Relaxed structures: amorphous Mg0.8Nd0.2O1.1 on 4H-SiC

The learned potential PET-MAD made the insulator by melting and quenching. DFT then relaxed each cell, the stacks only partly.

A periodic stack with two interfaces, and hydrogen caps where the channel is cut (C120H24Mg40Nd10O67Si120), relaxed in r2SCAN:
381
Lattice="9.2284 5.328 0 -9.2284 5.328 0 0 0 45.1483" pbc="T T T"
Si -6.169 5.32 0.038
Si 6.157 5.329 0.023
Si 0.042 5.351 0.038
Si 3.031 5.361 0.034
Si -4.62 7.964 0.005
C -3.058 1.782 0.602
C -0.008 1.796 0.556
C 3.066 1.777 0.62
C -4.624 4.424 0.628
C 1.539 4.425 0.634
C 4.596 4.445 0.594
C -7.722 4.461 0.619
C -1.542 4.469 0.584
C -3.082 7.103 0.632
C 0.018 7.119 0.635
C 3.061 7.13 0.629
C -1.546 9.753 0.613
Si -3.069 1.778 2.501
Si 0 1.78 2.477
Si 3.071 1.778 2.504
Si -4.614 4.435 2.511
Si -1.54 4.443 2.496
Si 1.539 4.432 2.513
Si 4.61 4.438 2.505
Si -3.077 7.102 2.514
Si 0.006 7.108 2.515
Si 3.071 7.111 2.512
Si -1.537 9.764 2.506
Si 1.53 9.77 2.509
C -1.538 0.888 3.142
C 1.538 0.888 3.142
C -6.152 3.552 3.142
C -3.076 3.552 3.142
C 0 3.552 3.142
C 3.076 3.552 3.142
C 6.152 3.552 3.142
C -4.614 6.216 3.142
C -1.538 6.216 3.142
C 1.538 6.216 3.142
C 4.614 6.216 3.142
C 0 8.88 3.142
Si -1.538 0.888 5.036
Si 1.538 0.888 5.036
Si -6.152 3.552 5.036
Si -3.076 3.552 5.036
Si 0 3.552 5.036
Si 3.076 3.552 5.036
Si 6.152 3.552 5.036
Si -4.614 6.216 5.036
Si -1.538 6.216 5.036
Si 1.538 6.216 5.036
Si 4.614 6.216 5.036
Si 0 8.88 5.036
C -3.076 1.776 5.666
C 0 1.776 5.666
C 3.076 1.776 5.666
C -7.69 4.44 5.666
C -4.614 4.44 5.666
C -1.538 4.44 5.666
C 1.538 4.44 5.666
C 4.614 4.44 5.666
C 7.69 4.44 5.666
C -3.076 7.104 5.666
C 0 7.104 5.666
C 3.076 7.104 5.666
Si -3.076 1.776 7.554
Si 0 1.776 7.554
Si 3.076 1.776 7.554
Si -7.69 4.44 7.554
Si -4.614 4.44 7.554
Si -1.538 4.44 7.554
Si 1.538 4.44 7.554
Si 4.614 4.44 7.554
Si 7.69 4.44 7.554
Si -3.076 7.104 7.554
Si 0 7.104 7.554
Si 3.076 7.104 7.554
C 0 0 8.178
C -4.614 2.664 8.178
C -1.538 2.664 8.178
C 1.538 2.664 8.178
C 4.614 2.664 8.178
C -6.152 5.328 8.178
C -3.076 5.328 8.178
C 0 5.328 8.178
C 3.076 5.328 8.178
C 6.152 5.328 8.178
C -1.538 7.992 8.178
C 1.538 7.992 8.178
Si 0 0 10.071
Si -4.614 2.664 10.071
Si -1.538 2.664 10.071
Si 1.538 2.664 10.071
Si 4.614 2.664 10.071
Si -6.152 5.328 10.071
Si -3.076 5.328 10.071
Si 0 5.328 10.071
Si 3.076 5.328 10.071
Si 6.152 5.328 10.071
Si -1.538 7.992 10.071
Si 1.538 7.992 10.071
C -3.076 1.776 10.702
C 0 1.776 10.702
C 3.076 1.776 10.702
C -7.69 4.44 10.702
C -4.614 4.44 10.702
C -1.538 4.44 10.702
C 1.538 4.44 10.702
C 4.614 4.44 10.702
C 7.69 4.44 10.702
C -3.076 7.104 10.702
C 0 7.104 10.702
C 3.076 7.104 10.702
H -3.076 1.776 11.772
H 0 1.776 11.772
H 3.076 1.776 11.772
H -7.69 4.44 11.772
H -4.614 4.44 11.772
H -1.538 4.44 11.772
H 1.538 4.44 11.772
H 4.614 4.44 11.772
H 7.69 4.44 11.772
H -3.076 7.104 11.772
H 0 7.104 11.772
H 3.076 7.104 11.772
H -3.076 1.776 15.632
H 0 1.776 15.632
H 3.076 1.776 15.632
H -7.69 4.44 15.632
H -4.614 4.44 15.632
H -1.538 4.44 15.632
H 1.538 4.44 15.632
H 4.614 4.44 15.632
H 7.69 4.44 15.632
H -3.076 7.104 15.632
H 0 7.104 15.632
H 3.076 7.104 15.632
C -3.076 1.776 16.702
C 0 1.776 16.702
C 3.076 1.776 16.702
C -7.69 4.44 16.702
C -4.614 4.44 16.702
C -1.538 4.44 16.702
C 1.538 4.44 16.702
C 4.614 4.44 16.702
C 7.69 4.44 16.702
C -3.076 7.104 16.702
C 0 7.104 16.702
C 3.076 7.104 16.702
Si 0 0 17.333
Si -4.614 2.664 17.333
Si -1.538 2.664 17.333
Si 1.538 2.664 17.333
Si 4.614 2.664 17.333
Si -6.152 5.328 17.333
Si -3.076 5.328 17.333
Si 0 5.328 17.333
Si 3.076 5.328 17.333
Si 6.152 5.328 17.333
Si -1.538 7.992 17.333
Si 1.538 7.992 17.333
C 0 0 19.227
C -4.614 2.664 19.227
C -1.538 2.664 19.227
C 1.538 2.664 19.227
C 4.614 2.664 19.227
C -6.152 5.328 19.227
C -3.076 5.328 19.227
C 0 5.328 19.227
C 3.076 5.328 19.227
C 6.152 5.328 19.227
C -1.538 7.992 19.227
C 1.538 7.992 19.227
Si -3.076 1.776 19.85
Si 0 1.776 19.85
Si 3.076 1.776 19.85
Si -7.69 4.44 19.85
Si -4.614 4.44 19.85
Si -1.538 4.44 19.85
Si 1.538 4.44 19.85
Si 4.614 4.44 19.85
Si 7.69 4.44 19.85
Si -3.076 7.104 19.85
Si 0 7.104 19.85
Si 3.076 7.104 19.85
C -3.076 1.776 21.738
C 0 1.776 21.738
C 3.076 1.776 21.738
C -7.69 4.44 21.738
C -4.614 4.44 21.738
C -1.538 4.44 21.738
C 1.538 4.44 21.738
C 4.614 4.44 21.738
C 7.69 4.44 21.738
C -3.076 7.104 21.738
C 0 7.104 21.738
C 3.076 7.104 21.738
Si -1.538 0.888 22.369
Si 1.538 0.888 22.369
Si -6.152 3.552 22.369
Si -3.076 3.552 22.369
Si 0 3.552 22.369
Si 3.076 3.552 22.369
Si 6.152 3.552 22.369
Si -4.614 6.216 22.369
Si -1.538 6.216 22.369
Si 1.538 6.216 22.369
Si 4.614 6.216 22.369
Si 0 8.88 22.369
C -1.538 0.888 24.262
C 1.538 0.888 24.262
C -6.152 3.552 24.262
C -3.076 3.552 24.262
C 0 3.552 24.262
C 3.076 3.552 24.262
C 6.152 3.552 24.262
C -4.614 6.216 24.262
C -1.538 6.216 24.262
C 1.538 6.216 24.262
C 4.614 6.216 24.262
C 0 8.88 24.262
Si 6.14 7.098 24.849
Si 0.015 1.768 24.851
Si -4.62 4.442 24.919
Si -1.539 4.448 24.852
Si 1.541 4.436 24.898
Si 4.618 4.429 24.905
Si -6.146 7.105 24.918
Si -3.078 7.111 24.909
Si 0.001 7.098 24.905
Si 3.078 7.112 24.928
Si -1.534 9.752 24.906
Si 1.536 9.765 24.916
C 0.028 1.762 26.784
C -4.603 4.436 26.819
C -1.542 4.438 26.806
C 1.529 4.412 26.77
C 4.623 4.433 26.784
C -6.142 7.092 26.806
C -3.061 7.117 26.791
C -0.007 7.069 26.786
C 3.09 7.115 26.849
C 6.149 7.089 26.784
C -1.523 9.747 26.788
C 1.532 9.768 26.804
Si -1.523 2.641 26.991
Si 0.029 5.304 27.449
Si 3.065 5.299 27.396
Si 6.17 5.293 27.405
Si -3.093 5.369 27.428
Si 1.498 7.987 27.425
Si -4.586 2.677 27.503
Si 1.574 2.653 27.461
Si -6.154 5.317 27.469
Si -4.605 7.984 27.464
Si -1.513 7.976 27.469
Si -0.01 10.637 27.459
O 2.963 5.157 28.987
O 6.213 5.365 29.018
O 1.319 7.996 29.043
O -0.122 0.113 29.07
O 1.54 2.575 29.095
O -0.021 5.208 29.085
O -6.151 5.273 29.091
O -2.954 5.442 29.05
O -4.569 7.932 29.09
O -1.461 7.991 29.121
O -4.411 2.691 29.159
Mg 7.634 4.579 30.129
Mg 1.558 4.348 30.226
Mg -3.018 7.149 30.186
Nd -2.144 3.751 30.303
Mg 0.181 6.813 30.275
Mg -5.97 6.885 30.33
Mg 0.372 1.501 30.424
Nd 2.926 8.64 30.469
Nd 4.552 4.995 30.602
O -0.034 3.437 31.214
O 2.006 6.399 31.155
O 3.251 3.324 31.423
O -2.858 8.823 31.359
O -4.329 6.239 31.515
O -1.249 0.728 31.561
O -7.466 6.192 31.652
O -1.035 6.514 31.913
O -2.821 3.511 32.402
Mg -4.35 7.959 32.542
O 4.749 5.962 32.721
O 3.044 8.605 32.741
Mg -2.638 1.523 32.768
Mg 0.254 0.401 32.902
Mg 2.071 2.645 32.879
Mg -1.517 8.265 32.851
Mg 2.743 6.378 33.002
Nd -0.481 4.556 33.217
Nd -4.719 4.911 33.329
O 1.749 4.611 33.542
O -0.011 9.283 33.895
O -5.576 7.205 34.028
O 0.621 1.928 34.085
O -3.013 8.537 34.094
Mg 5.35 5.014 34.327
Mg 1.89 8.68 34.373
O 6.835 6.231 34.669
O 2.359 6.88 35.11
O -6.186 4.727 35.185
O -1.529 3.955 35.297
Mg -7.067 6.547 35.325
Mg 2.362 4.808 35.371
Mg -4.269 7.801 35.379
Mg -2.711 2.419 35.818
O 4.297 4.347 35.8
Mg -0.064 2.487 35.914
Nd -1.067 10.035 35.974
O -3.609 6.215 36.34
O 1.581 3.361 36.447
O 0.715 0.5 36.462
Mg -4.997 4.682 36.728
O -4.307 2.839 36.795
Mg -2.026 5.098 36.838
Mg 3.104 7.332 36.939
O -1.467 1.983 37.353
Mg 4.086 4.564 37.692
Mg 1.141 4.34 38.038
Mg -7.753 4.929 38.045
O -0.647 9.001 38.04
O -0.577 5.337 38.134
O -5.935 5.797 38.093
O 2.47 5.757 38.067
Mg -4.101 6.571 38.244
O 2.389 8.522 38.434
Mg -3.164 2.258 38.499
O -3.404 4.766 38.707
O 5.126 5.866 38.733
O 4.545 2.97 38.807
Mg -0.283 2.036 39.114
Nd 0.501 7.218 39.191
Mg 2.807 1.858 39.485
O 1.292 3.188 39.612
Mg -5.253 4.293 39.63
O 0.675 0.435 39.704
Mg -1.69 4.635 39.663
Mg 3.455 6.386 39.836
Mg -0.882 9.899 39.766
Mg 5.332 4.345 39.967
O -1.862 2.713 40.05
O 4.29 7.957 40.749
O 6.865 4.972 40.93
O -5.699 5.88 40.871
O 1.791 6.593 41.048
O 3.831 4.744 41.096
O -0.807 5.521 41.114
O -0.12 8.674 41.085
Nd 1.503 4.328 41.755
Nd -3.004 1.806 41.864
Nd -7.711 4.946 41.931
Mg 0.052 7.114 42.358
Mg 3.064 7.227 42.491
Mg -4.754 6.196 42.592
Mg -1.56 9.545 42.559
Mg -1.548 4.758 42.768
Mg 4.504 4.392 42.86
O 1.583 2.716 43.411
O -1.611 2.868 43.419
O 6.154 5.249 43.504
O 9.093 5.304 43.458
O -3.199 5.372 43.488
O 0.111 5.407 43.539
O 3.006 5.424 43.532
O 4.621 7.839 43.503
O -4.601 7.936 43.5
O -1.448 7.886 43.507
O 1.548 8.093 43.453
O -6.164 5.305 43.563
Si 1.548 2.665 45.039
Si -1.54 2.699 45.074
Si -3.121 5.34 45.14
Si 9.196 5.345 45.112
Si -1.533 7.956 45.137
Si 1.533 8.033 45.122
Si 4.618 7.975 45.126

A periodic stack with two interfaces, and hydrogen caps where the channel is cut (C120H24Mg40Nd10O67Si120), relaxed in r2SCAN:
381
Lattice="9.2284 5.328 0 -9.2284 5.328 0 0 0 44.7454" pbc="T T T"
Si -1.573 2.654 0.045
Si -4.611 7.992 0.045
Si 9.201 5.319 0.059
C -0.023 1.779 0.64
C 3.056 1.795 0.602
C -1.539 4.439 0.62
C 4.598 4.448 0.607
C 7.664 4.427 0.635
C -7.691 4.458 0.604
C -4.629 4.454 0.597
C 1.522 4.453 0.603
C -3.079 7.092 0.615
C 0.012 7.131 0.564
C 3.057 7.127 0.569
C 6.122 7.104 0.622
Si -0.003 1.779 2.525
Si 3.071 1.778 2.51
Si -7.686 4.438 2.503
Si -4.618 4.441 2.498
Si -1.538 4.44 2.511
Si 1.535 4.443 2.5
Si 4.612 4.442 2.509
Si -3.075 7.099 2.51
Si 0.007 7.111 2.482
Si 3.069 7.109 2.484
Si 6.145 7.102 2.513
Si -1.544 9.761 2.515
C -1.538 0.888 3.142
C 1.538 0.888 3.142
C -6.152 3.552 3.142
C -3.076 3.552 3.142
C 0 3.552 3.142
C 3.076 3.552 3.142
C 6.152 3.552 3.142
C -4.614 6.216 3.142
C -1.538 6.216 3.142
C 1.538 6.216 3.142
C 4.614 6.216 3.142
C 0 8.88 3.142
Si -1.538 0.888 5.036
Si 1.538 0.888 5.036
Si -6.152 3.552 5.036
Si -3.076 3.552 5.036
Si 0 3.552 5.036
Si 3.076 3.552 5.036
Si 6.152 3.552 5.036
Si -4.614 6.216 5.036
Si -1.538 6.216 5.036
Si 1.538 6.216 5.036
Si 4.614 6.216 5.036
Si 0 8.88 5.036
C -3.076 1.776 5.666
C 0 1.776 5.666
C 3.076 1.776 5.666
C -7.69 4.44 5.666
C -4.614 4.44 5.666
C -1.538 4.44 5.666
C 1.538 4.44 5.666
C 4.614 4.44 5.666
C 7.69 4.44 5.666
C -3.076 7.104 5.666
C 0 7.104 5.666
C 3.076 7.104 5.666
Si -3.076 1.776 7.554
Si 0 1.776 7.554
Si 3.076 1.776 7.554
Si -7.69 4.44 7.554
Si -4.614 4.44 7.554
Si -1.538 4.44 7.554
Si 1.538 4.44 7.554
Si 4.614 4.44 7.554
Si 7.69 4.44 7.554
Si -3.076 7.104 7.554
Si 0 7.104 7.554
Si 3.076 7.104 7.554
C 0 0 8.178
C -4.614 2.664 8.178
C -1.538 2.664 8.178
C 1.538 2.664 8.178
C 4.614 2.664 8.178
C -6.152 5.328 8.178
C -3.076 5.328 8.178
C 0 5.328 8.178
C 3.076 5.328 8.178
C 6.152 5.328 8.178
C -1.538 7.992 8.178
C 1.538 7.992 8.178
Si 0 0 10.071
Si -4.614 2.664 10.071
Si -1.538 2.664 10.071
Si 1.538 2.664 10.071
Si 4.614 2.664 10.071
Si -6.152 5.328 10.071
Si -3.076 5.328 10.071
Si 0 5.328 10.071
Si 3.076 5.328 10.071
Si 6.152 5.328 10.071
Si -1.538 7.992 10.071
Si 1.538 7.992 10.071
C -3.076 1.776 10.702
C 0 1.776 10.702
C 3.076 1.776 10.702
C -7.69 4.44 10.702
C -4.614 4.44 10.702
C -1.538 4.44 10.702
C 1.538 4.44 10.702
C 4.614 4.44 10.702
C 7.69 4.44 10.702
C -3.076 7.104 10.702
C 0 7.104 10.702
C 3.076 7.104 10.702
H -3.076 1.776 11.772
H 0 1.776 11.772
H 3.076 1.776 11.772
H -7.69 4.44 11.772
H -4.614 4.44 11.772
H -1.538 4.44 11.772
H 1.538 4.44 11.772
H 4.614 4.44 11.772
H 7.69 4.44 11.772
H -3.076 7.104 11.772
H 0 7.104 11.772
H 3.076 7.104 11.772
H -3.076 1.776 15.632
H 0 1.776 15.632
H 3.076 1.776 15.632
H -7.69 4.44 15.632
H -4.614 4.44 15.632
H -1.538 4.44 15.632
H 1.538 4.44 15.632
H 4.614 4.44 15.632
H 7.69 4.44 15.632
H -3.076 7.104 15.632
H 0 7.104 15.632
H 3.076 7.104 15.632
C -3.076 1.776 16.702
C 0 1.776 16.702
C 3.076 1.776 16.702
C -7.69 4.44 16.702
C -4.614 4.44 16.702
C -1.538 4.44 16.702
C 1.538 4.44 16.702
C 4.614 4.44 16.702
C 7.69 4.44 16.702
C -3.076 7.104 16.702
C 0 7.104 16.702
C 3.076 7.104 16.702
Si 0 0 17.333
Si -4.614 2.664 17.333
Si -1.538 2.664 17.333
Si 1.538 2.664 17.333
Si 4.614 2.664 17.333
Si -6.152 5.328 17.333
Si -3.076 5.328 17.333
Si 0 5.328 17.333
Si 3.076 5.328 17.333
Si 6.152 5.328 17.333
Si -1.538 7.992 17.333
Si 1.538 7.992 17.333
C 0 0 19.227
C -4.614 2.664 19.227
C -1.538 2.664 19.227
C 1.538 2.664 19.227
C 4.614 2.664 19.227
C -6.152 5.328 19.227
C -3.076 5.328 19.227
C 0 5.328 19.227
C 3.076 5.328 19.227
C 6.152 5.328 19.227
C -1.538 7.992 19.227
C 1.538 7.992 19.227
Si -3.076 1.776 19.85
Si 0 1.776 19.85
Si 3.076 1.776 19.85
Si -7.69 4.44 19.85
Si -4.614 4.44 19.85
Si -1.538 4.44 19.85
Si 1.538 4.44 19.85
Si 4.614 4.44 19.85
Si 7.69 4.44 19.85
Si -3.076 7.104 19.85
Si 0 7.104 19.85
Si 3.076 7.104 19.85
C -3.076 1.776 21.738
C 0 1.776 21.738
C 3.076 1.776 21.738
C -7.69 4.44 21.738
C -4.614 4.44 21.738
C -1.538 4.44 21.738
C 1.538 4.44 21.738
C 4.614 4.44 21.738
C 7.69 4.44 21.738
C -3.076 7.104 21.738
C 0 7.104 21.738
C 3.076 7.104 21.738
Si -1.538 0.888 22.369
Si 1.538 0.888 22.369
Si -6.152 3.552 22.369
Si -3.076 3.552 22.369
Si 0 3.552 22.369
Si 3.076 3.552 22.369
Si 6.152 3.552 22.369
Si -4.614 6.216 22.369
Si -1.538 6.216 22.369
Si 1.538 6.216 22.369
Si 4.614 6.216 22.369
Si 0 8.88 22.369
C -1.538 0.888 24.262
C 1.538 0.888 24.262
C -6.152 3.552 24.262
C -3.076 3.552 24.262
C 0 3.552 24.262
C 3.076 3.552 24.262
C 6.152 3.552 24.262
C -4.614 6.216 24.262
C -1.538 6.216 24.262
C 1.538 6.216 24.262
C 4.614 6.216 24.262
C 0 8.88 24.262
Si -3.076 1.78 24.891
Si 0.003 1.771 24.886
Si -4.614 4.435 24.888
Si -1.531 4.44 24.882
Si 1.546 4.438 24.905
Si 4.612 4.439 24.912
Si -6.146 7.102 24.891
Si -3.073 7.102 24.9
Si 0 7.104 24.905
Si 3.075 7.1 24.914
Si -1.538 9.763 24.91
Si 1.542 9.762 24.904
C -3.066 1.791 26.777
C 0.019 1.757 26.766
C -4.604 4.424 26.775
C -1.507 4.434 26.767
C 1.568 4.424 26.814
C 4.623 4.436 26.828
C -6.124 7.094 26.781
C -3.06 7.085 26.797
C 0.008 7.094 26.811
C 3.078 7.092 26.834
C -1.533 9.754 26.813
C 1.56 9.751 26.805
Si 1.561 2.624 27.396
Si -4.611 2.663 27.43
Si -1.503 2.659 27.364
Si -6.121 5.324 27.404
Si -3.057 5.287 27.381
Si 0.029 5.309 27.407
Si 6.17 5.348 27.413
Si -4.587 7.976 27.424
Si 0.013 10.636 27.429
Si 3.093 5.324 27.491
Si -1.532 7.979 27.463
Si 1.533 7.979 27.453
O 1.595 2.559 29.041
O -1.451 2.68 29.016
O -3.038 5.185 29.018
O -9.134 5.324 29.042
O 6.127 5.504 29.032
O -4.63 2.672 29.092
O -6.064 5.344 29.06
O 0.086 5.268 29.07
O -4.536 7.923 29.087
O -1.546 7.866 29.11
O 1.478 7.962 29.132
O 3.061 5.351 29.179
Mg -2.965 1.917 30.002
Mg -2.992 6.837 30.001
Mg -0.084 1.667 30.119
Mg 1.609 4.227 30.076
Mg -7.608 4.561 30.066
Mg -0.034 6.963 30.118
Mg -1.425 4.366 30.191
Mg -6.095 7.018 30.235
Mg -4.679 4.41 30.304
Mg 3.074 7.235 30.302
Nd 4.975 4.437 30.673
O 1.304 0.812 31.325
O 0.136 3.571 31.294
O -3.026 3.671 31.256
O -1.482 6.151 31.316
O 2.877 8.954 31.302
O 3.008 3.35 31.445
O -4.416 6.325 31.368
O -1.736 1.006 31.486
O 4.36 6.418 31.671
O 1.17 6.592 32.054
Mg 1.375 2.461 32.417
Mg -2.981 5.347 32.448
Mg -0.214 0.229 32.546
Mg 0.319 4.825 32.785
Mg 1.847 8.39 32.854
Nd -3.116 2.119 32.95
O 5.269 4.085 33.038
Mg -0.789 7.073 32.979
Mg -4.636 7.467 33.035
O -0.28 8.993 33.273
Nd 3.377 5.221 33.591
O -2.743 7.079 33.67
O 0.239 1.555 33.904
O 1.671 3.858 33.858
Mg -2.315 8.973 33.994
O -3.39 4.236 34.091
O -0.582 5.587 34.304
O -5.688 6.675 34.493
Mg -5.219 4.789 34.743
O 2.716 8.57 34.673
Mg 1.829 2.136 35.021
O -2.65 1.585 35.108
Mg -2.468 5.839 35.205
Mg -0.791 1.778 35.585
O 4.096 5.601 35.744
O -1.857 9.408 35.799
Mg -3.19 3.342 36.062
Nd 0.436 9.293 36.089
Mg 6.098 5.502 36.345
Mg 3.239 7.327 36.297
O -4.158 5.254 36.423
O 2.522 3.116 36.533
Nd 0.257 5.131 36.472
O 0.71 0.887 36.561
Mg -5.091 7.027 36.622
O -1.318 3.365 36.72
O -1.496 6.392 36.829
O 1.417 7.27 36.945
Mg 3.713 4.401 37.281
O -4.526 2.716 37.37
Mg -2.107 8.108 37.369
O 5.207 3.12 37.596
Mg 1.676 2.016 37.898
O 6.652 5.962 38.221
O -0.439 8.872 38.274
O -5.925 6.486 38.447
O 0.699 3.493 38.719
O 3.313 5.702 38.702
Nd -4.885 4.558 38.838
Mg 4.939 6.704 38.788
Mg 1.106 7.71 38.867
Nd -1.354 2.628 39.02
Mg 7.623 4.67 39.378
Mg -4.501 7.804 39.521
Mg 1.945 4.67 39.632
O 2.382 8.911 39.983
O -3.969 2.582 40.319
O 0.897 6.324 40.3
O -3.886 5.995 40.444
O -2.605 8.578 40.371
O -0.628 0.719 40.51
O 3.253 3.438 40.484
O -1.442 4.059 40.847
Nd -1.296 6.384 41.256
Nd -7.853 4.984 41.534
Nd 3.122 7.133 41.495
Mg -3.117 3.519 41.922
Mg -0.147 3.592 42.249
Mg 6.157 3.594 42.189
Mg -4.542 6.178 42.231
Mg 7.682 6.18 42.237
Mg 3.03 3.534 42.32
O -6.157 5.466 43.044
O 1.622 8.221 42.968
O -1.608 2.598 43.119
O -4.589 2.721 43.06
O 1.425 2.708 43.07
O -3.064 5.257 43.073
O -0.077 5.33 43.072
O 3.066 5.323 43.067
O 6.182 5.301 43.081
O -1.632 7.936 43.066
O -4.6 7.98 43.097
O 9.125 5.328 43.18
Si 1.539 8.043 44.621
Si -4.629 2.681 44.693
Si 1.492 2.671 44.738
Si -3.068 5.309 44.73
Si 6.136 5.332 44.738
Si -6.167 5.351 44.711
Si -0.011 5.356 44.702
Si 3.056 5.352 44.712
Si -1.543 7.982 44.702
